Relaxed crystal structures

CuV2O6 (C2/m), relaxed in r2SCAN:
{"group": "C2/m", "cell": {"a": 9.197, "b": 3.502, "c": 6.508, "beta": 109.03}, "sites": [["Cu", "2a", 0, 0, 0], ["V", "4i", 0.1985, 0, 0.6646], ["O", "4i", 0.0371, 0, 0.7337], ["O", "4i", 0.3464, 0, 0.8919], ["O", "4i", 0.3034, 0, 0.4279]]}

CoP2O6 (C2/c), relaxed in r2SCAN:
{"group": "C2/c", "cell": {"a": 11.782, "b": 8.283, "c": 9.954, "beta": 118.97}, "sites": [["Co", "4c", 0.25, 0.25, 0], ["Co", "4e", 0, 0.5554, 0.25], ["P", "8f", 0.0096, 0.2378, 0.4775], ["P", "8f", 0.197, 0.0085, 0.6975], ["O", "8f", 0.031, 0.3799, 0.4048], ["O", "8f", 0.0474, 0.2574, 0.916], ["O", "8f", 0.0763, 0.1085, 0.152], ["O", "8f", 0.1444, 0.1441, 0.5668], ["O", "8f", 0.2007, 0.418, 0.8215], ["O", "8f", 0.2337, 0.0769, 0.8496]]}
